Relaxed structures: P63/mmc Ti2AlC(0001) on I-42d CuBSe2(101)

11 cells of Ti2AlC(0001) on 3 of CuBSe2(101), with [1-100] along [010]; the film is strained by −0.2% and −1.8% in the plane and +0.6% along its normal. The learned potential PET-MAD placed the film on the substrate, for up to three pairs of terminations. DFT then relaxed up to 6 Å on each side of the interface, with the rest of the substrate held and the rest of the film rigid, and the same atoms of each slab alone.

The interface (22 Al, 24 B, 22 C, 24 Cu, 48 Se and 44 Ti atoms), relaxed in r2SCAN+rVV10:
184
Lattice="5.2733 0 0 -2.6367 16.4862 0 0 0 44.8" pbc="T T F"
Se 3.919 0.525 7.138
Se 1.282 6.02 7.138
Se -1.355 11.516 7.138
Se 3.727 3.812 7.836
Se 1.09 9.307 7.836
Se -1.547 14.803 7.836
B 2.926 1.992 8.021
B 0.29 7.487 8.021
B 2.926 12.983 8.021
B 2.629 5.412 8.556
B -0.008 10.907 8.556
B 2.629 16.403 8.556
Se 1.237 1.632 8.951
Se 3.874 7.128 8.951
Se 1.237 12.623 8.951
Cu -0.058 3.471 9.684
Cu 2.579 8.966 9.684
Cu -0.058 14.462 9.684
Se 1.568 5.069 10.31
Se -1.069 10.565 10.31
Se 1.568 16.06 10.31
Cu 2.64 1.29 10.843
Cu 0.004 6.785 10.843
Cu 2.64 12.281 10.843
Se 3.953 3.096 11.659
Se 1.316 8.592 11.659
Se -1.321 14.087 11.659
B 2.634 4.658 12.035
B -0.002 10.153 12.035
B 2.634 15.649 12.035
Se 1.075 0.86 12.602
Se 3.712 6.356 12.602
Se 1.075 11.851 12.602
B 0 2.55 13.181
B 2.637 8.046 13.181
B 0 13.541 13.181
Se 1.318 4.124 13.546
Se -1.318 9.619 13.546
Se 1.318 15.115 13.546
Cu 2.637 0.435 14.337
Cu 0 5.931 14.337
Cu 2.637 11.426 14.337
Se 4.198 2.125 14.916
Se 1.562 7.621 14.916
Se -1.075 13.116 14.916
Cu 2.637 3.815 15.494
Cu 0 9.311 15.494
Cu 2.637 14.806 15.494
Se 1.318 0.127 16.286
Se 3.955 5.622 16.286
Se 1.318 11.118 16.286
B 0 1.7 16.651
B 2.637 7.196 16.651
B 0 12.691 16.651
Se 1.075 3.39 17.229
Se 3.712 8.886 17.229
Se 1.075 14.381 17.229
B 0 5.08 17.808
B 2.637 10.576 17.808
B 0 16.071 17.808
Se 3.955 1.159 18.172
Se 1.318 6.654 18.172
Se -1.318 12.149 18.172
Cu 2.637 2.965 18.964
Cu 0 8.461 18.964
Cu 2.637 13.956 18.964
Se 4.204 4.659 19.506
Se 1.565 10.168 19.546
Se -1.058 15.653 19.52
Cu -0.045 0.801 20.132
Cu 2.621 6.314 20.107
Cu -0.076 11.798 20.177
Se 1.278 2.602 20.875
Se 3.918 8.126 20.892
Se 1.303 13.61 20.877
B -0.008 4.209 21.222
B 0.045 15.229 21.22
B 2.621 9.736 21.286
Se 3.735 0.399 21.933
Se 1.12 5.868 21.865
Se -1.562 11.404 22.004
B 0.002 7.56 22.346
B 2.684 13.231 22.344
B 2.581 2.085 22.404
Se 3.811 3.755 22.633
Se 1.187 9.24 22.721
Se -1.315 14.813 22.672
Cu 2.228 5.334 24.106
Cu 4.544 0.055 24.23
Se -0.805 6.956 24.214
Cu -0.42 10.808 24.177
Se 1.687 1.765 24.292
Cu -0.348 13.457 24.345
Cu -0.116 4.469 24.406
Cu 2.858 9.175 24.392
Se 1.997 13.18 24.358
Ti 0.838 0.205 26.287
Ti 3.509 1.672 26.251
Ti 0.912 3.266 26.315
Ti 0.828 6.17 26.302
Ti 0.833 9.248 26.303
Ti 0.888 15.156 26.271
Ti 3.496 4.738 26.35
Ti 3.44 7.745 26.371
Ti 3.472 10.712 26.378
Ti 0.784 12.181 26.36
Ti -1.792 13.673 26.404
C 2.632 0.206 27.392
C 0.003 1.713 27.397
C 2.647 3.205 27.431
C -0.048 7.729 27.447
C -0.022 4.722 27.519
C 2.594 6.215 27.477
C 2.569 9.221 27.524
C -0.057 10.691 27.525
C 2.582 12.205 27.515
C -0.029 13.699 27.52
C 2.605 15.204 27.452
Ti 4.368 0.226 28.599
Ti 1.752 1.705 28.585
Ti 4.389 3.198 28.606
Ti 1.743 4.707 28.641
Ti -0.915 6.222 28.635
Ti 1.693 7.705 28.631
Ti -0.893 15.222 28.616
Ti -0.93 9.202 28.653
Ti 1.701 10.711 28.658
Ti -0.924 12.204 28.675
Ti 1.715 13.715 28.651
Al 0.83 0.214 30.907
Al 3.467 1.712 30.907
Al 0.83 3.211 30.907
Al 3.467 4.71 30.907
Al 0.83 6.209 30.907
Al 3.467 7.707 30.907
Al 0.83 9.206 30.907
Al 3.467 10.705 30.907
Al 0.83 12.204 30.907
Al -1.807 13.702 30.907
Al 0.83 15.201 30.907
Ti 4.351 0.212 33.163
Ti 1.715 1.71 33.163
Ti 4.351 3.209 33.163
Ti 1.715 4.708 33.163
Ti -0.922 6.207 33.163
Ti 1.715 7.705 33.163
Ti -0.922 9.204 33.163
Ti 1.715 10.703 33.163
Ti -0.922 12.202 33.163
Ti 1.715 13.7 33.163
Ti -0.922 15.199 33.163
C 2.595 0.21 34.318
C -0.041 1.709 34.318
C 2.595 3.208 34.318
C -0.041 4.706 34.318
C 2.595 6.205 34.318
C -0.041 7.704 34.318
C 2.595 9.203 34.318
C -0.041 10.701 34.318
C 2.595 12.2 34.318
C -0.041 13.699 34.318
C 2.595 15.198 34.318
Ti 0.839 0.211 35.487
Ti 3.476 1.71 35.487
Ti 0.839 3.209 35.487
Ti 3.476 4.707 35.487
Ti 0.839 6.206 35.487
Ti 3.476 7.705 35.487
Ti 0.839 9.204 35.487
Ti 3.476 10.702 35.487
Ti 0.839 12.201 35.487
Ti -1.797 13.7 35.487
Ti 0.839 15.198 35.487
Al 4.372 0.21 37.731
Al 1.735 1.709 37.731
Al 4.372 3.208 37.731
Al 1.736 4.706 37.731
Al -0.901 6.205 37.731
Al 1.735 7.704 37.731
Al -0.901 9.203 37.731
Al 1.736 10.701 37.731
Al -0.901 12.2 37.731
Al 1.736 13.699 37.731
Al -0.901 15.198 37.731

The strained slab of P63/mmc Ti2AlC(0001) alone (22 Al, 22 C and 44 Ti atoms), relaxed in r2SCAN+rVV10:
88
Lattice="5.2733 0 0 -2.6367 16.4862 0 0 0 25.6" pbc="T T F"
Ti 0.883 0.242 7.095
Ti 3.519 1.74 7.095
Ti 0.883 3.239 7.096
Ti 3.519 4.738 7.096
Ti 0.883 6.237 7.095
Ti 3.519 7.735 7.095
Ti 0.883 9.234 7.095
Ti 3.519 10.733 7.095
Ti 0.883 12.232 7.095
Ti -1.754 13.73 7.095
Ti 0.883 15.229 7.095
C 2.637 0.242 8.229
C 0 1.741 8.229
C 2.637 3.24 8.23
C 0 4.738 8.229
C 2.637 6.237 8.23
C 0 7.736 8.229
C 2.637 9.235 8.229
C 0.001 10.733 8.229
C 2.637 12.232 8.229
C 0 13.731 8.229
C 2.637 15.23 8.229
Ti 4.394 0.242 9.406
Ti 1.757 1.741 9.406
Ti 4.394 3.24 9.406
Ti 1.757 4.739 9.406
Ti -0.88 6.237 9.406
Ti 1.757 7.736 9.406
Ti -0.88 9.235 9.406
Ti 1.757 10.734 9.406
Ti -0.88 12.232 9.406
Ti 1.757 13.731 9.406
Ti -0.88 15.23 9.406
Al 0.862 0.24 11.681
Al 3.498 1.738 11.681
Al 0.862 3.237 11.681
Al 3.498 4.736 11.681
Al 0.862 6.235 11.681
Al 3.498 7.734 11.681
Al 0.862 9.232 11.681
Al 3.498 10.731 11.681
Al 0.862 12.23 11.681
Al -1.775 13.729 11.681
Al 0.862 15.227 11.681
Ti 4.383 0.238 13.937
Ti 1.746 1.736 13.937
Ti 4.383 3.235 13.937
Ti 1.746 4.734 13.937
Ti -0.89 6.233 13.937
Ti 1.746 7.731 13.937
Ti -0.89 9.23 13.937
Ti 1.746 10.729 13.937
Ti -0.89 12.228 13.937
Ti 1.746 13.726 13.937
Ti -0.89 15.225 13.937
C 2.627 0.236 15.092
C -0.01 1.735 15.092
C 2.627 3.234 15.092
C -0.01 4.732 15.092
C 2.627 6.231 15.092
C -0.01 7.73 15.092
C 2.627 9.229 15.092
C -0.01 10.727 15.092
C 2.627 12.226 15.092
C -0.01 13.725 15.092
C 2.627 15.224 15.092
Ti 0.871 0.237 16.261
Ti 3.508 1.736 16.261
Ti 0.871 3.235 16.261
Ti 3.508 4.733 16.261
Ti 0.871 6.232 16.261
Ti 3.508 7.731 16.261
Ti 0.871 9.23 16.261
Ti 3.508 10.728 16.261
Ti 0.871 12.227 16.261
Ti -1.766 13.726 16.261
Ti 0.871 15.225 16.261
Al 4.404 0.236 18.505
Al 1.767 1.735 18.505
Al 4.404 3.234 18.505
Al 1.767 4.732 18.505
Al -0.87 6.231 18.505
Al 1.767 7.73 18.505
Al -0.87 9.229 18.505
Al 1.767 10.727 18.505
Al -0.87 12.226 18.505
Al 1.767 13.725 18.505
Al -0.87 15.224 18.505

The interface (22 Al, 24 B, 22 C, 24 Cu, 48 Se and 44 Ti atoms), relaxed in r2SCAN+rVV10:
184
Lattice="5.2733 0 0 -2.6367 16.4862 0 0 0 44.8" pbc="T T F"
Se 1.959 2.655 7.238
Se -0.678 8.151 7.238
Se 1.959 13.646 7.238
Cu 0.083 1.523 7.508
Cu 2.72 7.018 7.508
Cu 0.083 12.514 7.508
Cu 0.25 3.924 8.29
Cu 2.887 9.419 8.29
Cu 0.25 14.914 8.29
Se 3.881 0.511 8.84
Se 1.244 6.006 8.84
Se -1.393 11.502 8.84
B 2.577 2.156 9.139
B -0.06 7.652 9.139
B 2.577 13.147 9.139
Se 3.709 3.82 9.768
Se 1.072 9.315 9.768
Se -1.564 14.811 9.768
B 0.003 0.025 10.337
B 2.639 5.52 10.337
B 0.003 11.015 10.337
Se 1.303 1.599 10.704
Se 3.94 7.095 10.704
Se 1.303 12.59 10.704
Cu -0.002 3.41 11.493
Cu 2.634 8.906 11.493
Cu -0.002 14.401 11.493
Se 1.562 5.089 12.068
Se -1.075 10.585 12.068
Se 1.562 16.08 12.068
Cu 2.637 1.285 12.643
Cu 0 6.781 12.643
Cu 2.637 12.276 12.643
Se 3.955 3.092 13.435
Se 1.318 8.588 13.435
Se -1.318 14.083 13.435
B 2.637 4.666 13.8
B 0 10.161 13.8
B 2.637 15.656 13.8
Se 1.075 0.86 14.378
Se 3.712 6.356 14.378
Se 1.075 11.851 14.378
B 0 2.55 14.956
B 2.637 8.046 14.956
B 0 13.541 14.956
Se 1.318 4.124 15.321
Se -1.318 9.619 15.321
Se 1.318 15.115 15.321
Cu 2.637 0.435 16.113
Cu 0 5.931 16.113
Cu 2.637 11.426 16.113
Se 4.198 2.125 16.691
Se 1.562 7.621 16.691
Se -1.075 13.116 16.691
Cu 2.637 3.815 17.27
Cu 0 9.311 17.27
Cu 2.637 14.806 17.27
Se 1.318 0.127 18.061
Se 3.955 5.622 18.061
Se 1.318 11.118 18.061
B 0 1.7 18.426
B 2.637 7.196 18.426
B 0 12.691 18.426
Se 1.075 3.39 19.005
Se 3.712 8.886 19.005
Se 1.075 14.381 19.005
B -0.005 16.082 19.549
B 0.009 5.092 19.611
B 2.598 10.582 19.55
Se 3.951 1.161 19.93
Se -1.358 12.139 19.914
Se 1.36 6.63 20.019
Cu 2.763 3.036 20.735
Cu -0.016 8.425 20.739
Cu 2.705 13.975 20.703
Se 1.39 10.273 21.19
Se -1.051 15.678 21.265
Se 4.337 4.703 21.422
Cu -0.043 0.833 21.865
Cu -0.298 11.908 22
Cu 2.652 6.306 22.073
Se 1.288 13.558 22.534
Se 1.455 2.464 22.619
Se 3.796 8.329 22.634
B 2.473 9.828 22.805
B 0.157 15.191 22.859
B 0.317 4.091 23.061
Se 3.723 0.303 23.697
Se 3.379 11.453 23.75
Se 1.259 5.676 24.01
Se 4.259 3.264 24.339
Se 1.16 9.118 24.327
Se -1.077 14.549 24.31
B 1.925 1.492 24.41
B 1.73 12.847 24.384
B -0.852 8.518 24.55
Ti 0.106 1.44 26.088
Ti -0.061 16.41 26.069
Ti 2.686 2.897 26.23
Ti 0.099 4.426 26.244
Ti 2.741 5.878 26.219
Ti 0.12 7.371 26.188
Ti 2.778 8.819 26.249
Ti -0.004 10.377 26.165
Ti 2.623 11.87 26.216
Ti 0.103 13.332 26.176
Ti 2.631 14.817 26.161
C 3.561 1.396 27.263
C 0.933 2.89 27.33
C 3.564 10.36 27.345
C -1.734 13.372 27.306
C 0.884 14.878 27.267
C -1.748 16.363 27.259
C 3.61 4.398 27.371
C 1.017 5.887 27.382
C 3.632 7.355 27.389
C 0.936 8.878 27.362
C 0.92 11.85 27.38
Ti 1.784 16.388 28.412
Ti 1.806 1.363 28.465
Ti 4.461 2.861 28.486
Ti 1.852 4.367 28.524
Ti -0.769 5.877 28.527
Ti 1.852 7.384 28.521
Ti -0.792 8.873 28.525
Ti 1.81 10.369 28.498
Ti -0.841 11.886 28.485
Ti 1.791 13.384 28.502
Ti -0.851 14.879 28.451
Al 0.077 1.385 30.761
Al 2.714 2.883 30.761
Al 0.077 4.382 30.761
Al 2.714 5.881 30.761
Al 0.077 7.38 30.761
Al 2.714 8.878 30.761
Al 0.077 10.377 30.761
Al 2.714 11.876 30.761
Al 0.077 13.374 30.761
Al 2.714 14.873 30.761
Al 0.077 16.372 30.761
Ti 1.829 1.382 33.017
Ti 4.466 2.881 33.017
Ti 1.829 4.38 33.017
Ti -0.807 5.879 33.017
Ti 1.829 7.377 33.017
Ti -0.807 8.876 33.017
Ti 1.829 10.375 33.017
Ti -0.807 11.874 33.017
Ti 1.829 13.372 33.017
Ti -0.807 14.871 33.017
Ti 1.829 16.37 33.017
C 3.585 1.381 34.172
C 0.949 2.88 34.172
C 3.585 4.378 34.172
C 0.949 5.877 34.172
C 3.585 7.376 34.172
C 0.949 8.875 34.172
C 3.585 10.373 34.172
C 0.949 11.872 34.172
C -1.688 13.371 34.172
C 0.948 14.87 34.172
C -1.688 16.369 34.172
Ti 0.068 1.382 35.341
Ti 2.704 2.881 35.341
Ti 0.068 4.379 35.341
Ti 2.704 5.878 35.341
Ti 0.068 7.377 35.341
Ti 2.704 8.876 35.341
Ti 0.068 10.374 35.341
Ti 2.704 11.873 35.341
Ti 0.068 13.372 35.341
Ti 2.704 14.871 35.341
Ti 0.068 16.369 35.341
Al 1.808 1.381 37.586
Al 4.445 2.88 37.586
Al 1.808 4.378 37.586
Al -0.828 5.877 37.586
Al 1.808 7.376 37.586
Al -0.828 8.875 37.586
Al 1.808 10.373 37.586
Al -0.828 11.872 37.586
Al 1.808 13.371 37.586
Al -0.828 14.87 37.586
Al 1.808 16.368 37.586

The interface (22 Al, 24 B, 22 C, 24 Cu, 48 Se and 44 Ti atoms), relaxed in r2SCAN+rVV10:
184
Lattice="5.2733 0 0 -2.6367 16.4862 0 0 0 44.8" pbc="T T F"
Se 3.919 0.525 7.141
Se 1.282 6.02 7.141
Se -1.355 11.516 7.141
Se 3.727 3.812 7.839
Se 1.09 9.307 7.839
Se -1.547 14.803 7.839
B 2.926 1.992 8.025
B 0.29 7.487 8.025
B 2.926 12.983 8.025
B 2.629 5.412 8.559
B -0.008 10.907 8.559
B 2.629 16.403 8.559
Se 1.237 1.632 8.954
Se 3.874 7.128 8.954
Se 1.237 12.623 8.954
Cu -0.058 3.471 9.687
Cu 2.579 8.966 9.687
Cu -0.058 14.462 9.687
Se 1.568 5.069 10.313
Se -1.069 10.565 10.313
Se 1.568 16.06 10.313
Cu 2.64 1.29 10.846
Cu 0.004 6.785 10.846
Cu 2.64 12.281 10.846
Se 3.953 3.096 11.662
Se 1.316 8.592 11.662
Se -1.321 14.087 11.662
B 2.634 4.658 12.038
B -0.002 10.153 12.038
B 2.634 15.649 12.038
Se 1.075 0.86 12.605
Se 3.712 6.356 12.605
Se 1.075 11.851 12.605
B 0 2.55 13.184
B 2.637 8.046 13.184
B 0 13.541 13.184
Se 1.318 4.124 13.549
Se -1.318 9.619 13.549
Se 1.318 15.115 13.549
Cu 2.637 0.435 14.34
Cu 0 5.931 14.34
Cu 2.637 11.426 14.34
Se 4.198 2.125 14.919
Se 1.562 7.621 14.919
Se -1.075 13.116 14.919
Cu 2.637 3.815 15.497
Cu 0 9.311 15.497
Cu 2.637 14.806 15.497
Se 1.318 0.127 16.289
Se 3.955 5.622 16.289
Se 1.318 11.118 16.289
B 0 1.7 16.654
B 2.637 7.196 16.654
B 0 12.691 16.654
Se 1.075 3.39 17.232
Se 3.712 8.886 17.232
Se 1.075 14.381 17.232
B 0 5.08 17.811
B 2.637 10.576 17.811
B 0 16.071 17.811
Se 3.955 1.159 18.175
Se 1.318 6.654 18.175
Se -1.318 12.149 18.175
Cu 2.637 2.965 18.967
Cu 0 8.461 18.967
Cu 2.637 13.956 18.967
Se 4.185 4.677 19.538
Se 1.548 10.155 19.532
Se -1.086 15.654 19.535
Cu -0.075 0.79 20.153
Cu 2.551 6.303 20.188
Cu -0.064 11.795 20.16
Se 1.253 2.624 20.827
Se 3.928 8.125 20.848
Se 1.268 13.626 20.85
B -0.01 4.245 21.26
B 2.591 9.695 21.268
B -0.052 15.189 21.275
Se 3.695 0.354 21.927
Se -1.608 11.379 21.919
Se 1.091 5.835 21.996
B 2.544 2.041 22.319
B -0.032 7.554 22.378
B 2.565 13.104 22.387
Se 3.84 3.662 22.72
Se 1.232 9.206 22.774
Se -1.449 14.752 22.762
Cu -0.23 10.935 23.861
Se 1.453 1.611 24.01
Se 4.006 7.234 23.982
Se 1.328 12.769 23.993
Cu 4.805 0.07 24.176
Cu 2.739 5.103 24.396
Cu 3.125 9.492 24.427
Cu -0.003 3.363 24.646
Cu 0.25 14.887 24.588
Al 1.976 0.206 26.204
Al 4.417 1.661 26.341
Al 1.922 3.329 26.253
Al -0.74 7.769 26.323
Al -0.831 10.653 26.261
Al 1.912 12.193 26.306
Al 1.97 15.263 26.307
Al 4.449 4.818 26.377
Al 1.733 6.184 26.362
Al 1.775 9.203 26.408
Al -0.879 13.651 26.38
Ti 2.738 1.726 28.498
Ti 0.104 3.223 28.544
Ti 2.728 7.705 28.539
Ti 0.088 12.202 28.523
Ti 2.727 13.723 28.525
Ti 0.104 15.204 28.54
Ti 0.117 0.227 28.555
Ti 2.728 4.715 28.602
Ti 0.084 6.207 28.558
Ti 0.083 9.219 28.564
Ti 2.722 10.704 28.567
C 3.622 0.222 29.697
C 0.983 1.726 29.698
C 3.621 3.21 29.712
C 0.969 4.711 29.738
C 3.603 6.216 29.732
C 0.968 7.714 29.712
C 3.6 9.211 29.725
C 0.965 10.712 29.717
C -1.666 12.215 29.7
C 0.969 13.713 29.699
C -1.653 15.208 29.708
Ti 1.869 0.225 30.849
Ti 4.497 1.717 30.852
Ti 1.861 3.205 30.864
Ti 4.491 4.709 30.874
Ti 1.847 6.222 30.873
Ti -0.785 7.714 30.868
Ti 1.847 9.209 30.869
Ti -0.79 10.72 30.86
Ti 1.851 12.218 30.852
Ti -0.781 13.709 30.855
Ti 1.859 15.21 30.85
Al 0.113 0.223 33.144
Al 2.749 1.722 33.144
Al 0.113 3.221 33.144
Al 2.749 4.719 33.144
Al 0.113 6.218 33.144
Al 2.749 7.717 33.144
Al 0.113 9.216 33.144
Al 2.749 10.714 33.144
Al 0.112 12.213 33.144
Al 2.749 13.712 33.144
Al 0.112 15.211 33.144
Ti 1.865 0.222 35.41
Ti 4.502 1.721 35.41
Ti 1.865 3.219 35.41
Ti 4.502 4.718 35.41
Ti 1.865 6.217 35.41
Ti -0.771 7.715 35.41
Ti 1.865 9.214 35.41
Ti -0.771 10.713 35.41
Ti 1.865 12.212 35.41
Ti -0.771 13.71 35.41
Ti 1.865 15.209 35.41
C 3.62 0.221 36.565
C 0.983 1.72 36.565
C 3.62 3.218 36.565
C 0.983 4.717 36.565
C 3.62 6.216 36.565
C 0.983 7.715 36.565
C 3.62 9.213 36.565
C 0.983 10.712 36.565
C -1.653 12.211 36.565
C 0.983 13.71 36.565
C -1.653 15.208 36.565
Ti 0.102 0.221 37.733
Ti 2.738 1.719 37.733
Ti 0.102 3.218 37.733
Ti 2.738 4.717 37.733
Ti 0.102 6.216 37.733
Ti 2.738 7.714 37.733
Ti 0.101 9.213 37.733
Ti 2.738 10.712 37.733
Ti 0.102 12.211 37.733
Ti 2.738 13.709 37.733
Ti 0.102 15.208 37.733

The strained slab of P63/mmc Ti2AlC(0001) alone (22 Al, 22 C and 44 Ti atoms), relaxed in r2SCAN+rVV10:
88
Lattice="5.2733 0 0 -2.6367 16.4862 0 0 0 25.6" pbc="T T F"
Al 1.807 0.233 7.087
Al 4.444 1.732 7.088
Al 1.808 3.23 7.087
Al 4.444 4.729 7.087
Al 1.807 6.228 7.088
Al -0.829 7.727 7.088
Al 1.807 9.226 7.088
Al -0.829 10.725 7.087
Al 1.807 12.223 7.088
Al -0.83 13.722 7.088
Al 1.807 15.221 7.088
Ti 0.055 0.233 9.326
Ti 2.691 1.732 9.326
Ti 0.055 3.23 9.326
Ti 2.691 4.729 9.326
Ti 0.055 6.228 9.326
Ti 2.691 7.726 9.326
Ti 0.055 9.225 9.326
Ti 2.691 10.724 9.326
Ti 0.055 12.223 9.326
Ti 2.691 13.722 9.326
Ti 0.055 15.22 9.326
C 3.571 0.232 10.494
C 0.934 1.731 10.495
C 3.571 3.23 10.494
C 0.934 4.729 10.494
C 3.571 6.227 10.494
C 0.934 7.726 10.494
C 3.571 9.225 10.494
C 0.934 10.723 10.494
C -1.703 12.222 10.495
C 0.934 13.721 10.495
C -1.703 15.22 10.494
Ti 1.816 0.232 11.639
Ti 4.453 1.731 11.639
Ti 1.816 3.23 11.639
Ti 4.452 4.728 11.639
Ti 1.816 6.227 11.639
Ti -0.821 7.726 11.639
Ti 1.816 9.225 11.639
Ti -0.821 10.723 11.639
Ti 1.816 12.222 11.639
Ti -0.821 13.721 11.639
Ti 1.816 15.22 11.639
Al 0.067 0.233 13.92
Al 2.704 1.732 13.92
Al 0.067 3.23 13.92
Al 2.704 4.729 13.92
Al 0.067 6.228 13.92
Al 2.704 7.727 13.92
Al 0.067 9.225 13.92
Al 2.704 10.724 13.92
Al 0.067 12.223 13.92
Al 2.704 13.722 13.92
Al 0.067 15.22 13.92
Ti 1.82 0.231 16.185
Ti 4.456 1.73 16.185
Ti 1.82 3.229 16.185
Ti 4.456 4.728 16.185
Ti 1.82 6.226 16.185
Ti -0.817 7.725 16.185
Ti 1.82 9.224 16.185
Ti -0.817 10.723 16.185
Ti 1.82 12.221 16.185
Ti -0.817 13.72 16.185
Ti 1.82 15.219 16.185
C 3.574 0.231 17.341
C 0.938 1.729 17.341
C 3.574 3.228 17.341
C 0.938 4.727 17.341
C 3.574 6.226 17.341
C 0.938 7.724 17.341
C 3.574 9.223 17.341
C 0.938 10.722 17.341
C -1.699 12.221 17.341
C 0.938 13.719 17.341
C -1.699 15.218 17.341
Ti 0.056 0.23 18.508
Ti 2.693 1.729 18.508
Ti 0.056 3.228 18.508
Ti 2.693 4.726 18.508
Ti 0.056 6.225 18.508
Ti 2.693 7.724 18.508
Ti 0.056 9.223 18.508
Ti 2.693 10.722 18.508
Ti 0.056 12.22 18.508
Ti 2.693 13.719 18.508
Ti 0.056 15.218 18.508
